Relaxed structures: amorphous Sn48Zn26Al20Ga6 oxide

A learned potential made each cell by melting and quenching, and DFT then relaxed it at 0 K.

A cell of the glass, with its volume free (Al8Ga2O61Sn18Zn10), relaxed in r2SCAN+rVV10:
99
Lattice="10.6899 0 0 0 10.6899 0 0 0 10.6899" pbc="T T T"
Sn 5.182 9.732 0.066
O 5.161 7.764 0.309
Sn 8.389 0.271 0.416
O 4.661 0.962 0.462
O 5.911 3.316 0.98
O 2.191 0.058 1.082
Zn 0.544 9.768 1.19
O 2.95 2.641 1.346
O 6.724 10.19 1.314
O 10.5 6.339 1.403
O 2.638 7.596 1.382
Al 9.421 3.324 1.531
Sn 4.249 4.357 1.49
O 9.279 9.592 1.593
Sn 8.522 6.402 1.75
O 8.481 1.837 1.759
O 4.469 9.619 2.116
Sn 3.598 0.824 2.33
O 2.393 5.145 2.394
Zn 6.84 2.802 2.5
O 8.344 4.537 2.475
Sn 4.293 7.626 2.538
O 0.069 3.401 2.629
O 5.205 5.853 2.587
Sn 1.292 6.846 2.781
O 0.603 8.717 2.939
Al 6.136 10.042 3.098
Sn 1.964 3.364 3.207
O 4.17 3.427 3.397
O 8.257 7.517 3.375
Sn 9.459 9.263 3.534
O 2.197 1.355 3.634
O 5.082 0.724 3.736
O 5.793 8.415 3.823
Zn 9.717 4.611 4.006
O 7.672 10.319 3.989
O 2.949 7.47 4.093
O 10.185 0.352 4.29
O 0.055 6.183 4.307
O 6.906 2.395 4.379
Zn 4.833 4.86 4.424
Sn 8.563 1.392 4.802
O 1.829 3.681 5.141
O 9.454 3.163 5.218
Sn 7.036 7.599 5.226
Al 2.115 0.871 5.302
Al 5.388 1.776 5.257
O 1.736 9.862 5.411
O 9.751 8.701 5.501
O 5.696 6.103 5.559
Al 2.662 8.379 5.634
O 5.121 3.408 6.043
O 8.304 6.238 6.028
O 3.613 1.35 6.116
Ga 10.629 10.295 6.126
Sn 10.222 6.911 6.292
O 0.855 1.377 6.396
O 4.079 8.998 6.432
Sn 0.354 3.338 6.488
O 8.836 0.582 6.633
O 5.981 0.701 6.622
O 1.621 7.302 6.61
O 7.222 8.681 6.879
O 0.173 5.24 7.083
Ga 3.623 3.127 7.245
Sn 5.967 5.049 7.251
O 3.981 5.027 7.576
Sn 4.265 10.561 7.567
O 1.948 3.67 7.814
Sn 7.402 10.516 7.809
O 0.269 9.982 7.897
Sn 2.117 5.814 7.965
O 9.975 2.832 8.121
O 6.684 3.671 8.438
O 9.8 7.463 8.379
Zn 0.07 1.118 8.602
O 6.139 6.517 8.622
Zn 7.778 7.52 8.638
O 4.147 1.915 8.677
O 5.725 9.94 8.85
O 3.255 7.21 8.95
Zn 8.385 3.184 9.096
Al 10.092 9.194 9.165
O 8.28 9.414 9.31
O 3.193 10.109 9.358
O 7.482 1.302 9.526
Zn 0.448 3.818 9.607
O 0.976 5.655 9.64
Al 4.721 6.566 9.706
O 1.182 2.104 9.846
Zn 5.809 2.526 9.865
O 10.172 0.11 10.225
Sn 2.832 1.289 10.238
Al 10.377 6.714 10.216
Zn 2.379 8.327 10.218
O 4.203 5.053 10.377
O 0.444 8.354 10.357
O 8.533 6.768 10.519
O 9.426 3.858 10.597

A cell of the glass, with its volume free (Al7Ga3O61Sn18Zn10), relaxed in r2SCAN+rVV10:
99
Lattice="10.6585 0 0 0 10.6585 0 0 0 10.6585" pbc="T T T"
O 0.414 4.445 0.191
O 5.392 5.492 0.421
O 8.306 7.54 0.603
O 9.323 2.167 0.662
O 1.995 1.977 0.913
O 0.821 7.765 1.049
O 6.392 2.723 1.246
O 5.953 9.249 1.169
Al 6.057 0.901 1.318
O 2.933 5.364 1.26
Sn 3.845 9.279 1.284
Zn 0.017 0.801 1.352
Sn 1.692 3.889 1.631
O 9.844 9.708 1.778
Al 8.079 2.664 1.86
O 4.429 0.557 2.021
Ga 7.152 8.014 2.014
O 7.601 0.921 2.256
Sn 4.587 5.771 2.329
O 4.02 7.709 2.54
O 2.265 9.813 2.523
O 6.439 6.512 2.76
O 8.542 3.97 2.911
O 0.695 5.042 2.893
Sn 0.485 8.556 2.881
Sn 2.643 1.139 2.974
O 2.885 3.149 3.083
O 0.66 1.309 3.169
O 5.37 4.148 3.336
O 9.776 7.004 3.309
Al 9.657 5.18 3.555
O 7.613 8.977 3.563
Al 7.632 0.084 3.791
Zn 6.961 4.979 3.917
O 1.731 7.68 4.252
O 3.452 5.492 4.359
Zn 3.616 8.037 4.385
O 6.23 0.829 4.562
O 10.268 9.307 4.562
Sn 1.528 5.774 4.701
Sn 4.06 3.535 4.756
Zn 10.607 0.605 4.892
O 8.728 0.926 4.88
O 3.35 1.476 4.901
O 8.344 5.819 4.89
Sn 8.78 7.9 4.9
O 10.611 4.6 5.111
Zn 4.798 0.156 5.598
O 4.705 8.898 5.581
Ga 7.342 1.827 5.792
O 5.559 3.065 5.982
O 5.766 5.997 6.149
O 8.065 3.512 6.206
O 1.055 1.086 6.398
O 9.95 7.061 6.376
O 7.497 8.452 6.386
O 2.691 3.602 6.474
Sn 9.378 5.064 6.607
O 1.729 6.305 6.693
Al 2.611 1.817 6.783
Sn 5.675 7.815 6.999
O 7.083 0.641 7.221
Sn 6.445 4.423 7.189
O 4.102 0.995 7.256
O 10.167 9.654 7.34
Sn 0.685 7.979 7.467
Zn 8.276 9.822 7.497
Ga 1.886 4.748 7.745
O 3.87 7.557 7.916
O 8.038 5.468 8.004
O 1.981 9.416 8.048
O 0.029 4.381 8.053
Sn 0.53 0.465 8.265
Sn 5.619 1.07 8.541
O 5.26 9.648 8.488
O 2.014 1.84 8.65
O 6.755 2.817 8.606
O 5.07 4.691 8.636
O 9.632 1.81 8.673
Al 3.538 9.131 8.894
O 6.245 7.257 9.043
O 0.008 7.344 9.246
O 2.522 5.439 9.297
Sn 4.341 6.342 9.49
O 8.431 9.54 9.487
Sn 9.708 3.538 9.716
Zn 7.815 6.298 9.817
O 4.486 2.267 9.946
Zn 6.572 9.053 9.935
Zn 8.524 0.799 9.958
Al 2.925 1.499 10.129
Sn 5.984 3.714 10.245
O 3.345 10.438 10.231
O 0.265 10.502 10.178
O 6.587 0.613 10.288
O 3.575 7.993 10.388
O 8.039 4.418 10.452
Zn 1.292 6.305 10.563
Sn 9.949 8.703 10.64

A cell of the glass, with its volume free (Al8Ga2O63Sn19Zn10), relaxed in r2SCAN+rVV10:
102
Lattice="10.7548 0 0 0 10.7548 0 0 0 10.7548" pbc="T T T"
O 5.966 8.379 0.01
Ga 7.806 8.585 0.099
O 0.323 10.199 0.137
Sn 1.837 0.721 0.361
O 0.029 7.042 0.537
Zn 4.517 5.429 0.567
O 6.704 5.74 0.781
Sn 8.128 1.37 0.913
O 2.273 5.481 0.938
O 3.755 0.29 1.063
O 2.746 2.609 1.097
Sn 4.321 8.609 1.146
Zn 0.686 8.721 1.253
Sn 4.792 2.068 1.433
O 7.799 3.332 1.542
O 8.018 7.972 1.819
O 6.421 0.98 1.854
O 4.834 4.026 1.914
O 2.48 9.023 1.899
Sn 0.615 5.865 2.013
O 4.41 6.772 1.987
Al 7.694 6.26 2.112
O 0.516 3.85 2.153
O 9.581 1.522 2.264
O 1.55 0.687 2.56
O 9.371 5.71 2.591
Zn 9.311 3.57 2.708
O 4.874 9.569 2.815
Al 3.257 10.485 2.909
O 10.636 9.263 3.039
Sn 2.057 2.724 3.07
O 3.824 1.608 3.426
Sn 4.737 5.375 3.432
Zn 8.739 8.619 3.433
Zn 6.381 10.504 3.392
O 6.773 5.922 3.584
O 1.144 6.799 3.702
Sn 10.328 0.529 3.806
O 2.843 4.436 3.858
O 8.296 10.396 3.987
O 0.683 2.269 4.428
Sn 1.163 8.701 4.515
O 2.983 9.557 4.515
O 8.706 4.067 4.639
O 5.566 3.988 4.745
Zn 9.677 5.946 4.674
O 3.926 6.689 4.8
Al 7.099 4.795 4.932
O 6.038 0.763 5.011
O 9.005 7.64 5.016
Zn 4.841 2.238 5.144
Sn 2.173 5.732 5.327
O 9.296 1.491 5.396
O 0.41 10.321 5.394
O 0.344 4.943 5.46
O 6.177 8.631 5.561
Sn 10.259 3.183 5.837
Sn 4.243 8.467 5.822
Sn 7.734 0.379 5.904
O 1.676 7.616 6.114
O 7.209 5.727 6.419
Sn 7.772 7.773 6.638
O 2.856 4.799 6.886
O 4.315 2.246 7.041
O 8.395 9.659 7.053
Zn 0.675 0.208 7.208
O 0.766 2.342 7.295
O 3.247 9.652 7.258
O 9.177 3.661 7.462
O 9.294 6.531 7.512
O 7.332 1.337 7.611
Zn 2.612 2.909 7.615
O 3.825 7.29 7.558
Al 2.107 8.191 7.837
Al 8.104 5.064 7.851
O 6.667 8.189 8.318
O 0.755 9.238 8.265
Sn 5.747 2.227 8.413
Al 3.133 5.649 8.432
O 9.978 0.595 8.531
O 6.656 4.072 8.513
Zn 7.161 10.253 8.649
O 1.587 6.687 8.729
Al 3.745 10.377 8.827
Sn 10.115 2.552 8.918
O 5.353 0.276 8.96
Ga 5.095 7.689 9.114
O 2.535 0.799 9.242
O 2.963 3.984 9.234
Sn 10.308 6.509 9.296
Al 10.241 9.825 9.369
O 0.099 4.496 9.548
O 8.494 5.472 9.582
O 4.487 6.018 9.563
O 9.274 8.334 9.674
O 3.66 8.858 9.832
O 8.429 2.467 9.997
O 5.667 2.689 10.442
O 0.553 2.205 10.548
Sn 7.256 4.159 10.511
O 8.114 10.433 10.531
Sn 1.653 3.906 10.678

A cell of the glass, with its volume free (Al8Ga2O63Sn19Zn10), relaxed in r2SCAN+rVV10:
102
Lattice="10.6562 0 0 0 10.6562 0 0 0 10.6562" pbc="T T T"
O 6.312 4.095 0.107
O 0.547 3.098 0.338
O 1.826 5.469 0.397
Sn 8.161 4.787 0.493
O 10.001 5.48 0.719
Sn 6.397 2.298 0.971
O 4.559 6.352 0.992
Al 10.341 9.325 1.087
O 7.005 0.39 1.153
O 10.444 0.418 1.25
Al 2.945 1.666 1.191
O 8.295 2.965 1.419
Sn 2.637 7.106 1.417
O 2.75 10.517 1.355
Sn 5.037 10.048 1.502
O 6.507 8.699 1.621
O 4.62 1.45 1.707
Sn 0.917 4.49 1.962
O 7.16 5.664 2.126
O 1.004 8.417 2.15
O 9.124 8.704 2.189
O 2.255 2.845 2.289
Zn 9.518 1.793 2.427
O 3.937 8.366 2.511
Sn 5.765 7.137 2.567
O 5.823 3.153 2.77
O 2.243 5.799 2.943
O 10.223 5.807 3.231
Zn 2.306 9.826 3.285
Sn 7.668 9.762 3.313
O 0.04 3.267 3.426
Al 6.522 4.603 3.371
O 5.615 10.629 3.446
Sn 10.316 7.747 3.608
Al 5.162 1.747 3.665
O 1.055 0.579 3.778
O 8.65 0.787 3.754
Al 1.76 2.194 3.93
O 7.034 7.871 3.982
O 5.322 5.763 4.086
O 3.553 1.885 4.395
O 7.77 4.138 4.431
Sn 9.695 4.583 4.742
Zn 2.327 6.079 4.837
O 9.362 9.035 4.759
Zn 10.199 0.249 5.018
O 1.051 7.7 5.136
O 3.22 9.773 5.113
O 6.086 2.158 5.196
Zn 5.114 9.862 5.319
O 7.094 9.844 5.418
O 9.026 6.486 5.589
O 1.376 2.477 5.652
Ga 7.855 8.113 5.743
O 3.417 4.663 5.94
O 0.701 5.122 5.87
Zn 4.542 3.025 5.986
Al 7.233 3.377 6.02
Zn 2.609 0.858 6.103
O 3.411 7.29 6.063
Sn 5 6.108 6.175
Al 2.28 8.764 6.335
O 9.052 3.623 6.365
O 1.135 10.227 6.483
Zn 7.082 0.643 6.603
O 6.033 4.528 6.668
Sn 10.571 6.773 6.843
O 6.29 7.584 6.789
O 9.433 0.676 6.873
Sn 1.93 3.762 7.059
O 5.363 10.539 7.239
O 3.448 2.227 7.439
O 9.097 8.436 7.403
O 7.264 2.297 7.486
O 1.112 8.073 7.72
Sn 9.182 2.469 7.993
O 3.243 9.23 8.018
Sn 10.452 9.93 7.961
O 0.509 3.014 8.334
O 1.655 5.386 8.295
Sn 5.286 8.852 8.268
O 4.568 6.878 8.622
O 9.821 6.25 8.651
Zn 2.54 7.077 8.76
Al 4.312 2.341 9.048
O 7.103 9.125 9.135
O 4.113 4.077 9.2
O 0.977 0.158 9.343
Sn 8.494 7.685 9.26
O 9.12 1.02 9.439
O 8.981 3.905 9.449
Sn 0.26 4.716 9.655
Zn 7.289 0.28 9.815
O 5.813 1.662 9.75
Sn 5.214 5.508 9.937
Sn 2.76 10.066 9.87
O 7.236 6.33 10.002
O 3.081 1.535 10.084
O 9.872 8.886 10.063
O 4.695 9.637 10.197
Ga 0.006 1.436 10.408
O 2.273 8.146 10.393

A cell of the glass, with its volume free (Al8Ga2O61Sn18Zn10), relaxed in r2SCAN+rVV10:
99
Lattice="10.6106 0 0 0 10.6106 0 0 0 10.6106" pbc="T T T"
Al 9.965 7.625 0.095
Sn 10.391 0.05 0.158
O 0.736 8.893 0.247
O 7.551 1.485 0.254
O 5.86 3.271 0.388
Al 4.282 9.902 0.357
Zn 5.145 6.591 0.712
O 3.239 3.216 0.811
O 1.285 1.208 0.869
Zn 1.834 5.037 0.888
O 8.293 7.472 0.941
Al 7.651 3.32 1.002
O 4.742 0.931 1.056
O 0.576 6.611 1.057
O 3.346 6.309 1.419
O 6.767 9.834 1.526
O 9.129 2.495 1.706
Sn 1.807 8.088 1.836
O 3.49 9.198 1.805
O 9.43 10.387 1.863
Ga 7.798 0.815 2.049
Sn 4.677 2.629 2.168
O 8.032 4.772 2.284
O 1.147 4.099 2.485
O 5.767 7.191 2.5
O 6.678 2.481 2.69
Zn 5.313 9.137 2.686
Zn 1.378 0.858 2.769
O 5.24 4.521 2.846
Sn 7.853 6.834 2.766
Sn 9.848 3.692 3.06
O 1.021 9.561 3.11
Sn 4.01 6.117 3.293
O 9.819 7.395 3.443
O 3.142 1.976 3.528
O 2.139 7.029 3.568
Sn 9.662 9.484 3.715
Al 6.872 4.047 3.831
O 8.165 0.344 3.857
O 5.442 10.576 3.898
O 0.321 2.075 4.001
O 7.719 8.539 4.25
Sn 1.811 3.414 4.382
O 7.215 5.838 4.417
Ga 0.601 6.647 4.533
O 8.478 3.426 4.57
O 3.28 4.707 4.592
Zn 3.837 0.582 4.742
O 0.151 4.845 4.737
Al 6.818 10.292 4.928
O 4.626 6.959 5.041
Zn 9.051 1.496 5.248
O 3.12 9.475 5.153
O 5.788 3.702 5.309
O 10.207 10.308 5.463
Sn 7.121 7.289 5.83
Zn 1.319 9.418 5.841
Al 4.308 8.499 5.924
O 7.197 1.035 6.039
O 6.052 9.008 6.04
O 0.663 7.61 6.076
Zn 9.282 4.452 6.186
Sn 4.538 5.152 6.194
O 1.866 2.932 6.376
O 4.445 1.073 6.6
Sn 5.98 2.384 6.819
O 8.633 6.483 6.789
O 9.653 2.344 6.953
O 2.894 5.846 7.034
O 5.942 6.261 7.122
O 1.85 10.592 7.413
Sn 0.76 1.573 7.55
O 7.781 4.104 7.546
Zn 10.447 6.858 7.576
O 4.662 3.785 7.677
O 0.017 4.831 7.678
O 3.959 8.647 7.659
Sn 1.887 4.414 7.929
Sn 3.83 10.607 8.157
O 6.731 1.969 8.608
Zn 5.122 7.448 8.641
Sn 7.801 5.812 8.738
Sn 8.592 2.639 8.775
O 7.099 7.74 8.804
O 1.731 2.59 9
O 10.027 1.258 9.194
O 9.61 6.658 9.288
O 4.222 1.985 9.378
O 5.599 10.405 9.515
Sn 4.466 4.035 9.725
O 2.717 5.058 9.657
O 5.707 5.659 9.721
O 9.085 9.327 9.939
O 2.935 10.526 9.941
O 8.344 4.139 10.11
Al 5.864 1.477 10.172
Al 2.649 1.748 10.41
Sn 7.15 9.006 10.357
O 5.095 8.313 10.516

A cell of the glass, with its volume free (Al7Ga3O61Sn18Zn10), relaxed in r2SCAN+rVV10:
99
Lattice="10.6585 0 0 0 10.6585 0 0 0 10.6585" pbc="T T T"
Al 6.957 1.463 0.322
O 4.351 6.62 0.338
O 9.426 8.247 0.259
O 10.636 0.05 0.825
Sn 5.506 4.887 0.805
O 1.734 8.274 0.789
Zn 8.04 7.088 0.988
O 7.591 10.358 0.974
O 7.518 5.236 1.156
Al 0.131 8.928 1.156
O 8.462 2.029 1.276
O 4.076 9.792 1.272
O 4.024 3.71 1.408
O 0.352 3.821 1.38
Sn 8.99 3.953 1.434
O 5.665 1.324 1.571
Al 3.978 1.965 1.573
Zn 0.989 5.703 1.667
Sn 3.55 7.879 1.723
Sn 9.207 0.426 2.3
Sn 5.923 10.143 2.345
O 5.502 8.154 2.472
O 2.698 6.214 2.618
O 5.377 5.446 2.78
O 10.122 9.269 2.803
O 3.099 1.399 2.936
O 7.969 7.075 2.943
O 0.126 6.767 3.102
Zn 3.623 4.553 3.168
O 9.133 4.005 3.482
O 2.392 8.788 3.468
O 7.691 10.512 3.491
O 10.556 1.231 3.557
Sn 6.176 6.879 3.908
Ga 1.728 7.124 3.933
Ga 0.035 3.046 3.97
O 1.745 3.701 3.995
Sn 9.339 7.785 4.143
Zn 0.922 10.228 4.14
O 5.323 10.29 4.23
O 4.513 3.288 4.472
Sn 2.86 2.187 4.74
Zn 3.736 9.445 4.767
O 4.497 7.4 4.918
O 7.421 8.195 5.211
Ga 6.991 10.104 5.219
O 2.388 0.321 5.322
O 6.687 5.41 5.277
O 10.468 8.905 5.378
Sn 8.511 4.382 5.559
O 9.583 6.208 5.57
O 1.889 6.497 5.604
O 7.179 2.818 5.751
O 10.092 3.179 5.752
Sn 5.484 3.877 6.065
O 8.432 0.243 6.286
O 5.903 0.049 6.66
O 2.632 2.761 6.682
Sn 3.683 7.036 6.705
O 3.132 9.011 6.713
O 4.024 5.027 6.784
Sn 0.414 6.371 6.971
Zn 7.284 7.072 7.032
Al 2.265 10.595 7.101
O 0.547 0.371 7.179
Sn 9.745 9.609 7.185
Zn 10.451 2.283 7.422
O 8.036 5.259 7.447
Sn 7.13 1.391 7.477
Al 2.518 4.342 7.559
O 0.648 4.53 7.735
O 5.44 7.396 7.714
Zn 4.921 9.55 7.739
O 5.637 2.887 7.867
O 8.081 8.618 7.917
O 0.094 7.979 8.029
O 2.333 6.437 8.079
O 3.557 0.5 8.198
O 8.512 2.59 8.203
Zn 3.892 2.356 8.828
O 9.455 10.516 9.041
Sn 7.544 4.178 9.061
O 2.729 3.862 9.235
O 0.465 2.145 9.328
O 6.811 0.522 9.388
O 4.285 8.741 9.398
O 1.516 9.937 9.406
O 6.01 5.478 9.541
Zn 1.452 7.576 9.539
Al 5.341 7.237 9.579
Al 0.257 0.48 9.781
Sn 7.993 9.381 9.815
Sn 0.761 4.033 9.902
O 9.291 4.349 10.093
Sn 3.318 10.297 10.116
O 0.931 5.924 10.444
O 6.76 7.947 10.391
O 6.53 3.135 10.504
O 3.427 1.518 10.627
